Relaxed crystal structures

CoNbCl6 (R3), relaxed in r2SCAN+U:
{"group": "R3", "cell": {"a": 6.253, "c": 18.072}, "sites": [["Co", "3a", 0, 0, 0.3333], ["Nb", "3a", 0, 0, 0.6663], ["Cl", "9b", 0.3572, 0.0043, 0.0758], ["Cl", "9b", 0.6462, 0.0038, 0.9234]]}

CoNbCl6 (C2), relaxed in r2SCAN+U:
{"group": "C2", "cell": {"a": 6.169, "b": 10.979, "c": 6.328, "beta": 107.01}, "sites": [["Nb", "2a", 0, 0.1667, 0], ["Co", "2a", 0, 0.8413, 0], ["Cl", "4c", 0.2143, 0.0069, 0.2295], ["Cl", "4c", 0.2456, 0.3275, 0.2234], ["Cl", "4c", 0.2542, 0.6809, 0.2292]]}

CoMoCl6 (C2), relaxed in r2SCAN+U:
{"group": "C2", "cell": {"a": 6.29, "b": 10.677, "c": 6.453, "beta": 109.5}, "sites": [["Mo", "2a", 0, 0.1667, 0], ["Co", "2a", 0, 0.827, 0], ["Cl", "4c", 0.2091, -0.0021, 0.2288], ["Cl", "4c", 0.2512, 0.3121, 0.2312], ["Cl", "4c", 0.255, 0.6731, 0.2232]]}

CoVCl6 (C2), relaxed in r2SCAN+U:
{"group": "C2", "cell": {"a": 6.096, "b": 10.695, "c": 6.263, "beta": 107.95}, "sites": [["V", "2a", 0, 0.1667, 0], ["Co", "2a", 0, 0.8387, 0], ["Cl", "4c", 0.2117, 0.0101, 0.2271], ["Cl", "4c", 0.2425, 0.3195, 0.2245], ["Cl", "4c", 0.2621, 0.6779, 0.2211]]}

CoTiCl5 (C2/m), relaxed in r2SCAN+U:
{"group": "C2/m", "cell": {"a": 6.172, "b": 18.112, "c": 6.347, "beta": 107.8}, "sites": [["Ti", "4g", 0, 0.0964, 0], ["Co", "4g", 0, 0.3013, 0], ["Cl", "4i", 0.2185, 0, 0.2374], ["Cl", "8j", 0.2377, 0.2002, 0.2225], ["Cl", "8j", 0.2513, 0.394, 0.221]]}
